Relaxed structures from a DFT study of gaseous SiF(SH); name: fluoro(sulfanyl)silicon

They can include metastable forms and fragments. An ion may have rearranged or come apart. Learned potentials proposed many of the starting structures.

The neutral form of SiF(SH) (1 F, 1 H, 1 S and 1 Si atoms, singlet), relaxed in ωB97X-D3(BJ):
4
pbc="F F F"
Si -0.418 -0.935 0.064
F 0.971 -1.655 0.472
S 0.328 1.057 -0.104
H -0.881 1.533 -0.432

The cation of SiF(SH) (1 F, 1 H, 1 S and 1 Si atoms, charge +1, doublet), relaxed in ωB97X-D3(BJ):
4
pbc="F F F"
Si -0.076 -0.857 0.056
F 1.193 -1.625 0.511
S 0.083 1.182 -0.079
H -1.2 1.301 -0.487

The anion of SiF(SH) (1 F, 1 H, 1 S and 1 Si atoms, charge -1, doublet), relaxed in ωB97X-D3(BJ):
4
pbc="F F F"
Si -0.159 -0.571 1.122
F 0.935 -1.564 0.306
S -0.027 1.275 -0.187
H -0.749 0.86 -1.241
